Relaxed crystal structures

LiCd7 (Fm-3m), relaxed in r2SCAN:
{"group": "Fm-3m", "cell": {"a": 8.756}, "sites": [["Li", "4a", 0, 0, 0], ["Cd", "4b", 0.5, 0.5, 0.5], ["Cd", "24d", 0, 0.25, 0.25]]}

PtCu7 (Fm-3m), relaxed in r2SCAN:
{"group": "Fm-3m", "cell": {"a": 7.275}, "sites": [["Pt", "4a", 0, 0, 0], ["Cu", "4b", 0.5, 0.5, 0.5], ["Cu", "24d", 0, 0.25, 0.25]]}

Pd7Cu (Fm-3m), relaxed in r2SCAN:
{"group": "Fm-3m", "cell": {"a": 7.752}, "sites": [["Pd", "4a", 0, 0, 0], ["Pd", "24d", 0, 0.25, 0.25], ["Cu", "4b", 0.5, 0.5, 0.5]]}

Pd7Cu (Fm-3m), relaxed in OFR2:
{"group": "Fm-3m", "cell": {"a": 7.698}, "sites": [["Pd", "4a", 0, 0, 0], ["Pd", "24d", 0, 0.25, 0.25], ["Cu", "4b", 0.5, 0.5, 0.5]]}

Ni7Si (Fm-3m), relaxed in r2SCAN:
{"group": "Fm-3m", "cell": {"a": 6.95}, "sites": [["Ni", "4a", 0, 0, 0], ["Ni", "24d", 0, 0.25, 0.25], ["Si", "4b", 0.5, 0.5, 0.5]]}

Ni7Ga (Fm-3m), relaxed in r2SCAN:
{"group": "Fm-3m", "cell": {"a": 7.019}, "sites": [["Ni", "4a", 0, 0, 0], ["Ni", "24d", 0, 0.25, 0.25], ["Ga", "4b", 0.5, 0.5, 0.5]]}

Rh7Pd (Fm-3m), relaxed in r2SCAN:
{"group": "Fm-3m", "cell": {"a": 7.626}, "sites": [["Rh", "4a", 0, 0, 0], ["Rh", "24d", 0, 0.25, 0.25], ["Pd", "4b", 0.5, 0.5, 0.5]]}

Zn (P63/mmc), relaxed in r2SCAN:
{"group": "P6_3/mmc", "cell": {"a": 2.623, "c": 4.813}, "sites": [["Zn", "2c", "1/3", "2/3", 0.25]]}
